Relaxed surfaces of TeSe2 (C2)

Miller indices refer to the conventional cell with roughly a = 8.1 Å, b = 4.4 Å, c = 5.3 Å, beta = 91.6°. A slab's termination, or an adsorbate's site, needn't be the most stable one. Unless it was free, the lattice is the bulk crystal's, which may come from another functional.

A (20-1) slab (20 Se and 10 Te atoms), relaxed in r2SCAN+rVV10 with the first 16 atoms held:
30
Lattice="6.8379 0 0 -2.6503 8.0911 0 0 0 29.8869" pbc="T T F"
Se 0.973 0.884 11.594
Se -0.352 4.93 11.594
Se 5.542 0.141 12.042
Se 4.217 4.186 12.042
Te 1.392 2.736 13.381
Te 0.067 6.782 13.381
Se 5.094 2.234 14.72
Se 3.769 6.28 14.72
Se 2.825 1.491 15.167
Se 1.5 5.536 15.167
Te 0 0.04 16.506
Te -1.325 4.086 16.506
Se 2.377 3.584 17.845
Se 1.052 7.629 17.845
Se 0.108 2.841 18.292
Se -1.217 6.886 18.292
Te 0.388 0.799 7.33
Se 2.495 3.792 8.301
Se 1.171 7.724 8.435
Se 0.276 2.895 8.703
Se -1.117 7.142 8.776
Te 4.193 1.456 10.24
Te 2.825 5.458 10.219
Te 4.019 1.385 19.652
Te 2.752 5.432 19.653
Se 0.729 1.047 21.138
Se -0.521 4.903 21.187
Se 5.393 0.131 21.453
Se 4.004 4.278 21.581
Te 0.615 3.141 22.573
